Relaxed structures: P63/mmc Ru(10-11) on R3c LiTaO3(11-20)

6 cells of Ru(10-11) on 2 of LiTaO3(11-20), with [1-210] along [1-10-1]; the film is strained by +2.1% and +1.0% in the plane and −1.0% along its normal. The learned potential PET-MAD placed the film on the substrate, for up to three pairs of terminations. DFT then relaxed up to 6 Å on each side of the interface, with the rest of the substrate held and the rest of the film rigid, and the same atoms of each slab alone.

The interface (Li32O96Ru72Ta32), relaxed in r2SCAN+rVV10:
232
Lattice="5.4536 0 0 1.3209 14.8923 0 0 0 44.8" pbc="T T F"
O 1.459 1.001 6.623
O 2.119 8.447 6.623
O 3.684 5.318 6.731
O 4.344 12.764 6.731
O 5.577 3.393 6.857
O 6.237 10.839 6.857
Li 2.628 3.689 7.329
Li 3.29 7.171 7.313
Li 3.289 11.135 7.329
Li 3.951 14.617 7.313
Ta 5.497 1.573 7.537
Ta 6.157 9.019 7.537
Ta 5.247 5.171 7.641
Ta 5.908 12.617 7.641
O 5.441 7.133 7.684
O 6.102 14.579 7.684
O 3.502 2.045 8.392
O 4.163 9.491 8.392
O 1.659 4.832 8.567
O 2.32 12.278 8.567
O 0.751 1.888 9.224
O 1.412 9.334 9.224
O 4.472 4.71 9.272
O 5.132 12.156 9.272
O 2.903 7.15 9.435
O 3.564 14.597 9.435
Ta 2.657 1.63 10.015
Ta 3.317 9.076 10.015
Ta 2.766 5.359 10.096
Ta 3.427 12.805 10.096
Li 0.175 0.107 10.249
Li 0.433 3.647 10.18
Li 0.836 7.553 10.249
Li 1.094 11.093 10.18
O 2.503 3.407 10.732
O 3.163 10.853 10.732
O 1.067 5.752 11.037
O 1.728 13.198 11.037
O 4.098 1.019 11.074
O 4.759 8.465 11.074
O 1.323 1.058 11.655
O 1.984 8.505 11.655
O 3.78 5.685 11.752
O 4.44 13.132 11.752
O 5.239 3.431 12.015
O 5.899 10.877 12.015
Li 2.76 0.021 12.668
Ta 5.257 1.629 12.668
Li 3.09 3.744 12.668
Ta 5.587 5.352 12.668
Li 3.421 7.467 12.668
Ta 5.917 9.075 12.668
Li 3.751 11.191 12.668
Ta 6.247 12.798 12.668
O 5.569 7.154 13.322
O 6.229 14.6 13.322
O 3.444 1.983 13.577
O 4.104 9.429 13.577
O 1.66 4.754 13.663
O 2.32 12.2 13.663
O 4.387 4.754 14.23
O 5.047 12.2 14.23
O 0.717 1.983 14.316
O 1.378 9.429 14.316
O 2.842 7.154 14.572
O 3.502 14.6 14.572
Li 0.033 0.021 15.225
Ta 2.53 1.629 15.225
Li 0.363 3.744 15.225
Ta 2.86 5.352 15.225
Li 0.694 7.467 15.225
Ta 3.19 9.075 15.225
Li 1.024 11.191 15.225
Ta 3.521 12.798 15.225
O 2.512 3.431 15.878
O 3.172 10.877 15.878
O 1.047 5.706 16.134
O 1.708 13.152 16.134
O 4.056 1.031 16.219
O 4.717 8.477 16.219
O 1.33 1.031 16.787
O 1.99 8.477 16.787
O 3.774 5.706 16.873
O 4.435 13.152 16.873
O 5.239 3.431 17.128
O 5.899 10.877 17.128
Li 2.76 0.021 17.781
Ta 5.257 1.629 17.781
Li 3.09 3.744 17.781
Ta 5.587 5.352 17.781
Li 3.421 7.467 17.781
Ta 5.917 9.075 17.781
Li 3.751 11.191 17.781
Ta 6.247 12.798 17.781
O 5.569 7.154 18.435
O 6.229 14.6 18.435
O 3.444 1.983 18.69
O 4.104 9.429 18.69
O 1.66 4.754 18.775
O 2.32 12.2 18.775
O 4.387 4.754 19.343
O 5.047 12.2 19.343
O 0.717 1.983 19.429
O 1.378 9.429 19.429
O 2.842 7.154 19.684
O 3.502 14.6 19.684
Li 0.033 0.021 20.338
Ta 2.53 1.629 20.338
Li 0.363 3.744 20.338
Ta 2.86 5.352 20.338
Li 0.694 7.467 20.338
Ta 3.19 9.075 20.338
Li 1.024 11.191 20.338
Ta 3.521 12.798 20.338
O 2.512 3.431 20.991
O 3.172 10.877 20.991
O 1.691 13.152 21.218
O 4.073 1.062 21.319
O 1.042 5.716 21.26
O 4.726 8.503 21.352
O 1.356 1.022 21.901
O 2.008 8.481 21.935
O 3.755 5.703 21.986
O 4.426 13.139 21.973
O 5.251 3.445 22.237
O 5.901 10.863 22.293
Ta 5.286 1.635 22.882
Li 3.071 3.77 22.9
Ta 5.564 5.341 22.898
Li 3.422 7.421 22.895
Ta 5.928 9.067 22.895
Ta 6.283 12.816 22.905
Li 4.079 14.844 22.896
Li 3.789 11.301 22.968
O 5.527 7.155 23.526
O 6.212 14.639 23.51
O 3.505 2.059 23.809
O 2.344 12.262 23.827
O 1.637 4.765 23.888
O 4.127 9.404 23.863
O 0.799 1.958 24.506
O 4.334 4.784 24.489
O 5.078 12.287 24.498
O 1.329 9.357 24.649
O 2.787 7.149 24.798
O 3.598 14.644 24.892
Li 1.224 11.39 25.239
Li 6.75 14.784 25.345
Ta 2.591 1.605 25.413
Li 5.777 3.771 25.427
Li 5.994 7.442 25.369
Ta 3.154 9.002 25.415
Ta 2.768 5.334 25.5
Ta 3.647 12.859 25.715
O 3.188 10.903 25.882
O 2.29 3.456 26.073
O 1.776 13.137 26.171
O 4.359 1.257 26.264
O 0.836 5.768 26.258
O 4.639 8.308 26.51
Ru 4.666 5.952 27.735
Ru 0.473 1.141 27.894
Ru 1.947 6.107 27.878
Ru 3.199 10.966 27.939
Ru 3.239 1.082 27.965
Ru 5.926 11.051 27.994
Ru 1.919 3.381 28.164
Ru 3.251 8.296 28.169
Ru 5.972 8.379 28.203
Ru 1.821 13.307 28.174
Ru 4.572 13.296 28.195
Ru 4.628 3.412 28.254
Ru 0.567 4.916 29.842
Ru 3.255 4.959 29.816
Ru 1.873 9.844 29.824
Ru 4.587 9.946 29.835
Ru 3.169 14.855 29.803
Ru 5.978 14.841 29.862
Ru 0.542 2.278 30.168
Ru 3.243 2.305 30.185
Ru 4.632 7.209 30.171
Ru 1.888 7.26 30.195
Ru 3.212 12.233 30.173
Ru 5.97 12.201 30.217
Ru 1.88 3.774 31.877
Ru 4.629 3.783 31.879
Ru 3.254 8.719 31.884
Ru 5.961 8.741 31.896
Ru 1.853 13.701 31.899
Ru 4.6 13.702 31.881
Ru 1.901 1.094 32.219
Ru 4.624 1.096 32.238
Ru 3.26 6.046 32.221
Ru 5.966 6.054 32.225
Ru 1.877 11 32.217
Ru 4.589 11.007 32.228
Ru 0.531 2.611 33.894
Ru 3.258 2.611 33.894
Ru 1.88 7.575 33.894
Ru 4.607 7.575 33.894
Ru 3.229 12.54 33.894
Ru 5.956 12.54 33.894
Ru 1.888 4.896 34.234
Ru 4.615 4.896 34.234
Ru 3.237 9.86 34.234
Ru 5.964 9.86 34.234
Ru 1.859 14.824 34.234
Ru 4.586 14.824 34.234
Ru 1.897 1.44 35.96
Ru 4.624 1.44 35.96
Ru 3.246 6.404 35.96
Ru 5.973 6.404 35.96
Ru 1.869 11.368 35.96
Ru 4.595 11.368 35.96
Ru 0.526 3.722 36.278
Ru 3.253 3.722 36.278
Ru 1.875 8.686 36.278
Ru 4.602 8.686 36.278
Ru 3.224 13.651 36.278
Ru 5.951 13.651 36.278
Ru 0.535 0.36 37.91
Ru 3.262 0.36 37.91
Ru 1.884 5.324 37.91
Ru 4.611 5.324 37.91
Ru 3.234 10.288 37.91
Ru 5.96 10.288 37.91
Ru 1.893 2.595 38.201
Ru 4.62 2.595 38.201
Ru 3.242 7.559 38.201
Ru 5.969 7.559 38.201
Ru 1.865 12.523 38.201
Ru 4.592 12.523 38.201

The strained slab of P63/mmc Ru(10-11) alone (Ru72), relaxed in r2SCAN+rVV10:
72
Lattice="5.4536 0 0 1.3209 14.8923 0 0 0 24" pbc="T T F"
Ru 0.551 1.233 6.873
Ru 3.278 1.233 6.873
Ru 1.901 6.197 6.873
Ru 4.627 6.197 6.873
Ru 3.25 11.161 6.873
Ru 5.977 11.161 6.873
Ru 1.911 3.463 7.16
Ru 4.638 3.463 7.16
Ru 3.26 8.427 7.16
Ru 5.987 8.428 7.16
Ru 1.883 13.391 7.16
Ru 4.609 13.391 7.16
Ru 1.917 0.081 8.765
Ru 4.644 0.081 8.764
Ru 0.54 5.045 8.764
Ru 3.267 5.045 8.764
Ru 1.889 10.01 8.765
Ru 4.616 10.01 8.765
Ru 0.548 2.362 9.104
Ru 3.275 2.362 9.104
Ru 1.897 7.326 9.104
Ru 4.624 7.326 9.104
Ru 3.247 12.29 9.104
Ru 5.973 12.29 9.104
Ru 1.908 3.867 10.82
Ru 4.635 3.867 10.82
Ru 3.257 8.832 10.82
Ru 5.984 8.832 10.82
Ru 1.88 13.796 10.82
Ru 4.606 13.796 10.82
Ru 1.916 1.183 11.168
Ru 4.643 1.183 11.168
Ru 3.265 6.147 11.168
Ru 5.992 6.147 11.168
Ru 1.888 11.111 11.168
Ru 4.614 11.111 11.168
Ru 0.547 2.706 12.829
Ru 3.274 2.706 12.829
Ru 1.897 7.67 12.829
Ru 4.624 7.67 12.829
Ru 3.246 12.634 12.829
Ru 5.973 12.634 12.829
Ru 0.555 0.026 13.169
Ru 3.282 0.026 13.169
Ru 1.904 4.99 13.169
Ru 4.631 4.99 13.169
Ru 3.254 9.955 13.169
Ru 5.98 9.955 13.169
Ru 1.913 1.534 14.896
Ru 4.64 1.534 14.896
Ru 3.263 6.498 14.896
Ru 5.989 6.498 14.896
Ru 1.885 11.463 14.896
Ru 4.612 11.463 14.896
Ru 0.543 3.817 15.214
Ru 3.269 3.817 15.214
Ru 1.892 8.781 15.214
Ru 4.619 8.781 15.214
Ru 3.241 13.745 15.214
Ru 5.968 13.745 15.214
Ru 0.552 0.455 16.845
Ru 3.279 0.455 16.845
Ru 1.901 5.419 16.845
Ru 4.628 5.419 16.845
Ru 3.25 10.383 16.845
Ru 5.977 10.383 16.845
Ru 1.91 2.69 17.137
Ru 4.636 2.69 17.137
Ru 3.259 7.654 17.137
Ru 5.986 7.654 17.137
Ru 1.881 12.618 17.137
Ru 4.608 12.618 17.137

The interface (Li32O96Ru72Ta32), relaxed in r2SCAN+rVV10:
232
Lattice="5.4536 0 0 1.3209 14.8923 0 0 0 46.08" pbc="T T F"
O 1.728 5.272 7.003
O 2.389 12.718 7.003
O 1.399 1.202 7.496
O 2.059 8.648 7.496
O 5.033 3.453 7.718
O 5.693 10.9 7.718
Ta 5.878 5.208 8.175
Ta 6.539 12.654 8.175
O 5.327 7.134 8.311
O 5.987 14.58 8.311
Li 2.701 0.148 8.414
Ta 5.378 1.623 8.382
Li 3.362 7.594 8.414
Ta 6.039 9.069 8.382
Li 3.122 3.708 8.453
Li 3.783 11.155 8.453
O 3.399 1.908 9.304
O 4.06 9.354 9.304
O 1.566 4.666 9.547
O 2.227 12.112 9.547
O 4.299 4.86 9.86
O 4.96 12.306 9.86
O 0.656 1.926 10.072
O 1.317 9.373 10.072
O 2.744 7.153 10.309
O 3.405 14.599 10.309
Li 5.759 3.82 10.929
Li 6.42 11.267 10.929
Ta 2.565 1.626 10.966
Ta 2.895 5.355 10.972
Ta 3.225 9.072 10.966
Ta 3.555 12.801 10.972
Li 0.15 0.046 11.149
Li 0.81 7.492 11.149
O 2.548 3.41 11.619
O 3.208 10.857 11.619
O 1.032 5.703 11.91
O 1.692 13.149 11.91
O 4.054 0.999 11.967
O 4.714 8.446 11.967
O 1.311 1.03 12.534
O 1.972 8.476 12.534
O 3.772 5.703 12.623
O 4.432 13.149 12.623
O 5.239 3.431 12.889
O 5.899 10.877 12.889
Li 2.76 0.021 13.543
Ta 5.257 1.629 13.543
Li 3.09 3.744 13.543
Ta 5.587 5.352 13.543
Li 3.421 7.467 13.543
Ta 5.917 9.075 13.543
Li 3.751 11.191 13.543
Ta 6.247 12.798 13.543
O 5.569 7.154 14.196
O 6.229 14.6 14.196
O 3.444 1.983 14.451
O 1.66 4.754 14.537
O 4.104 9.429 14.451
O 2.32 12.2 14.537
O 4.387 4.754 15.105
O 5.047 12.2 15.105
O 0.717 1.983 15.19
O 1.378 9.429 15.19
O 2.842 7.154 15.446
O 3.502 14.6 15.446
Li 0.033 0.021 16.099
Ta 2.53 1.629 16.099
Li 0.363 3.744 16.099
Ta 2.86 5.352 16.099
Li 0.694 7.467 16.099
Ta 3.19 9.075 16.099
Li 1.024 11.191 16.099
Ta 3.521 12.798 16.099
O 2.512 3.431 16.752
O 3.172 10.877 16.752
O 1.047 5.706 17.008
O 1.708 13.152 17.008
O 4.056 1.031 17.093
O 4.717 8.477 17.093
O 1.33 1.031 17.661
O 3.774 5.706 17.747
O 1.99 8.477 17.661
O 4.435 13.152 17.747
O 5.239 3.431 18.002
O 5.899 10.877 18.002
Li 2.76 0.021 18.655
Ta 5.257 1.629 18.655
Li 3.09 3.744 18.655
Ta 5.587 5.352 18.655
Li 3.421 7.467 18.655
Ta 5.917 9.075 18.655
Li 3.751 11.191 18.655
Ta 6.247 12.798 18.655
O 5.569 7.154 19.309
O 6.229 14.6 19.309
O 3.444 1.983 19.564
O 1.66 4.754 19.65
O 4.104 9.429 19.564
O 2.32 12.2 19.65
O 4.387 4.754 20.217
O 5.047 12.2 20.217
O 0.717 1.983 20.303
O 1.378 9.429 20.303
O 2.842 7.154 20.558
O 3.502 14.6 20.558
Li 0.033 0.021 21.212
Ta 2.53 1.629 21.212
Li 0.363 3.744 21.212
Ta 2.86 5.352 21.212
Li 0.694 7.467 21.212
Ta 3.19 9.075 21.212
Li 1.024 11.191 21.212
Ta 3.521 12.798 21.212
O 2.512 3.431 21.865
O 3.172 10.877 21.865
O 1.062 5.705 22.134
O 4.081 1.073 22.211
O 4.714 8.473 22.196
O 1.723 13.147 22.155
O 1.351 1.02 22.812
O 3.788 5.682 22.85
O 1.981 8.45 22.774
O 4.455 13.228 22.789
O 5.965 10.873 23.101
O 5.352 3.414 23.162
Ta 5.253 1.61 23.743
Ta 5.903 9.088 23.749
Ta 5.645 5.379 23.804
Li 3.417 7.43 23.753
Li 3.622 11.232 23.849
Ta 6.202 12.802 23.795
Li 4.037 14.823 23.803
Li 3.101 3.876 23.867
O 5.463 7.173 24.434
O 6.152 14.625 24.43
O 3.448 1.984 24.727
O 4.096 9.465 24.682
O 1.674 5.004 24.923
O 2.171 12.347 24.98
O 4.839 12.183 25.094
O 4.421 4.627 25.241
O 1.405 9.389 25.371
O 0.653 1.88 25.516
O 3.462 14.574 25.733
O 2.799 7.161 25.969
Li 0.545 3.767 26.108
Li 6.321 11.156 26.221
Li 5.38 0.082 26.26
Ta 2.467 1.541 26.271
Li 6.002 7.349 26.308
Ta 3.174 9.063 26.33
Ta 3.548 12.731 26.517
Ta 3.211 5.342 26.558
O 2.459 3.479 26.729
O 2.804 10.947 26.952
O 4.946 8.772 27.144
O 3.942 0.886 27.415
O 4.987 5.757 27.434
O 5.242 12.289 27.424
Ru 5.249 13.915 28.726
Ru 2.474 3.898 28.758
Ru 5.205 4.011 28.843
Ru 1.07 8.897 28.769
Ru 2.474 13.894 28.753
Ru 3.831 8.879 28.866
Ru 2.481 1.217 29.083
Ru 5.269 1.26 29.072
Ru 1.149 6.202 29.056
Ru 3.784 6.227 29.107
Ru 2.507 11.151 29.053
Ru 5.216 11.227 29.174
Ru 1.109 2.787 30.704
Ru 3.849 2.884 30.715
Ru 2.434 7.754 30.706
Ru 1.18 12.751 30.718
Ru 3.818 12.771 30.733
Ru 5.238 7.803 30.791
Ru 1.144 0.189 31.092
Ru 3.897 0.152 31.119
Ru 2.461 5.139 31.077
Ru 5.231 5.112 31.119
Ru 1.132 10.098 31.059
Ru 3.826 10.108 31.087
Ru 2.51 1.647 32.785
Ru 5.236 1.651 32.778
Ru 1.108 6.611 32.796
Ru 3.861 6.619 32.78
Ru 2.472 11.575 32.785
Ru 5.211 11.602 32.78
Ru 1.132 3.924 33.127
Ru 3.86 3.927 33.121
Ru 2.482 8.895 33.132
Ru 5.211 8.907 33.144
Ru 3.841 13.858 33.124
Ru 6.562 13.864 33.121
Ru 1.144 0.493 34.795
Ru 3.871 0.493 34.795
Ru 2.493 5.457 34.795
Ru 5.22 5.457 34.795
Ru 1.116 10.421 34.795
Ru 3.842 10.421 34.795
Ru 2.501 2.777 35.134
Ru 5.228 2.777 35.134
Ru 1.123 7.741 35.134
Ru 3.85 7.741 35.134
Ru 2.473 12.705 35.134
Ru 5.199 12.705 35.134
Ru 1.132 4.285 36.861
Ru 3.859 4.285 36.861
Ru 2.482 9.249 36.861
Ru 5.208 9.249 36.861
Ru 3.831 14.213 36.861
Ru 6.558 14.213 36.861
Ru 1.139 1.604 37.179
Ru 3.866 1.604 37.179
Ru 2.488 6.568 37.179
Ru 5.215 6.568 37.179
Ru 1.111 11.532 37.179
Ru 3.837 11.532 37.179
Ru 2.497 3.205 38.81
Ru 5.224 3.205 38.81
Ru 1.12 8.169 38.81
Ru 3.847 8.169 38.81
Ru 2.469 13.133 38.81
Ru 5.196 13.133 38.81
Ru 2.506 0.476 39.102
Ru 5.233 0.476 39.102
Ru 1.129 5.441 39.102
Ru 3.855 5.441 39.102
Ru 2.478 10.405 39.102
Ru 5.205 10.405 39.102
